Relaxed surfaces of MnN (F-43m)

Miller indices refer to the conventional cell with roughly a = 4.2 Å. A slab's termination, or an adsorbate's site, needn't be the most stable one. Unless it was free, the lattice is the bulk crystal's, which may come from another functional.

A (111) slab (20 Mn and 20 N atoms), relaxed in r2SCAN with the first 16 atoms held:
40
Lattice="5.3694 0 0 0 6.2248 0 0 0 25.0588" pbc="T T F"
N 3.533 0 10.31
N 0.848 1.556 10.31
N 3.533 3.112 10.31
N 0.848 4.669 10.31
Mn 3.523 0 12.212
Mn 0.838 1.556 12.212
Mn 3.523 3.112 12.212
Mn 0.838 4.669 12.212
N 1.729 0 12.846
N 4.414 1.556 12.846
N 1.729 3.112 12.846
N 4.414 4.669 12.846
Mn 1.718 0 14.749
Mn 4.403 1.556 14.749
Mn 1.718 3.112 14.749
Mn 4.403 4.669 14.749
Mn 4.362 1.638 7.211
Mn 1.677 3.031 7.211
Mn 4.362 4.75 7.211
Mn 1.677 6.143 7.211
N 5.257 0.087 7.613
N 2.572 1.469 7.613
N 5.257 3.2 7.613
N 2.572 4.581 7.613
Mn 5.323 0.004 9.627
Mn 2.638 1.552 9.627
Mn 5.323 3.117 9.627
Mn 2.638 4.664 9.627
N 2.612 1.561 15.456
N 5.297 3.108 15.456
N 2.612 4.673 15.456
N 5.297 6.22 15.456
Mn 2.619 1.572 17.279
Mn 5.304 3.097 17.279
Mn 2.619 4.684 17.279
Mn 5.304 6.209 17.279
N 0.839 1.57 17.752
N 3.523 3.099 17.752
N 0.839 4.682 17.752
N 3.523 6.211 17.752

A (331) slab (44 Mn and 44 N atoms), relaxed in r2SCAN with the first 32 atoms held:
88
Lattice="6.2248 0 0 0 13.4901 0 0 0 25.6366" pbc="T T F"
Mn 0 3.539 11.178
Mn 3.112 3.539 11.178
Mn 1.556 10.284 11.178
Mn 4.669 10.284 11.178
N 1.556 4.604 11.43
N 4.669 4.604 11.43
N 0 11.349 11.43
N 3.112 11.349 11.43
Mn 1.556 1.052 12.187
Mn 4.669 1.052 12.187
Mn 0 7.797 12.187
Mn 3.112 7.797 12.187
N 0 2.116 12.44
N 3.112 2.116 12.44
N 1.556 8.861 12.44
N 4.669 8.861 12.44
Mn 1.556 5.309 13.197
Mn 4.669 5.309 13.197
Mn 0 12.054 13.197
Mn 3.112 12.054 13.197
N 0 6.373 13.449
N 3.112 6.373 13.449
N 1.556 13.118 13.449
N 4.669 13.118 13.449
Mn 0 2.821 14.206
Mn 3.112 2.821 14.206
Mn 1.556 9.566 14.206
Mn 4.669 9.566 14.206
N 1.556 3.886 14.459
N 4.669 3.886 14.459
N 0 10.631 14.459
N 3.112 10.631 14.459
Mn 0.129 0.181 7.371
Mn 3.241 0.181 7.371
N 1.71 1.179 7.414
N 4.822 1.179 7.414
N 2.971 12.009 8.127
N 6.084 12.009 8.127
Mn 1.416 11.015 8.311
Mn 4.529 11.015 8.311
Mn 0.066 4.347 8.408
Mn 3.179 4.347 8.408
N 1.633 5.367 8.477
N 4.745 5.367 8.477
Mn 1.615 1.758 9.114
Mn 4.728 1.758 9.114
N 1.594 9.478 9.338
N 4.707 9.478 9.338
N 0.065 2.715 9.372
N 3.178 2.715 9.372
Mn 0.039 8.452 9.353
Mn 3.151 8.452 9.353
Mn 0.035 12.766 10.076
Mn 3.148 12.766 10.076
Mn 1.584 5.945 10.165
Mn 4.697 5.945 10.165
N 1.596 0.415 10.341
N 4.709 0.415 10.341
N 0.035 6.896 10.433
N 3.148 6.896 10.433
Mn 0.007 6.924 15.219
Mn 3.119 6.924 15.219
Mn 1.55 0.291 15.274
Mn 4.662 0.291 15.274
N 1.555 7.952 15.42
N 4.667 7.952 15.42
N 0 1.435 15.528
N 3.112 1.435 15.528
Mn 1.544 4.561 16.144
Mn 4.656 4.561 16.144
Mn 0.008 11.258 16.221
Mn 3.12 11.258 16.221
N 0.015 5.512 16.366
N 3.128 5.512 16.366
N 1.556 12.252 16.541
N 4.669 12.252 16.541
Mn 1.617 8.975 16.983
Mn 4.729 8.975 16.983
Mn 0.027 2.227 17.162
Mn 3.139 2.227 17.162
N 1.569 3.191 17.313
N 4.682 3.191 17.313
N 0.083 9.884 17.381
N 3.195 9.884 17.381
Mn 1.612 13.442 18.022
Mn 4.725 13.442 18.022
N 0.072 0.914 18.357
N 3.184 0.914 18.357

A (110) slab (16 Mn and 16 N atoms), relaxed in r2SCAN:
32
Lattice="5.3694 0 0 1.7613 5.0724 0 0 0 25.1734" pbc="T T F"
N 5.412 1.902 7.171
N 3.607 4.438 7.171
Mn 0.114 0.063 7.342
Mn 3.679 2.599 7.342
N 2.55 1.821 8.649
Mn 6.204 2.516 8.646
N 6.116 4.357 8.649
Mn 4.4 5.052 8.646
Mn 5.36 0.003 10.218
N 5.407 1.939 10.191
Mn 3.556 2.539 10.218
N 3.603 4.475 10.191
Mn 2.672 0.001 11.82
N 2.644 1.904 11.821
Mn 6.237 2.537 11.82
N 6.209 4.44 11.821
Mn 5.357 0.001 13.353
N 5.329 1.904 13.352
Mn 3.553 2.537 13.353
N 3.525 4.44 13.352
Mn 2.675 0.003 14.955
N 2.722 1.939 14.982
Mn 6.24 2.539 14.955
N 6.288 4.475 14.982
N 5.235 1.821 16.525
Mn 3.52 2.516 16.528
N 3.431 4.357 16.525
Mn 7.085 5.052 16.528
Mn 2.798 0.063 17.831
Mn 0.994 2.599 17.831
N 2.727 1.902 18.003
N 6.292 4.438 18.003
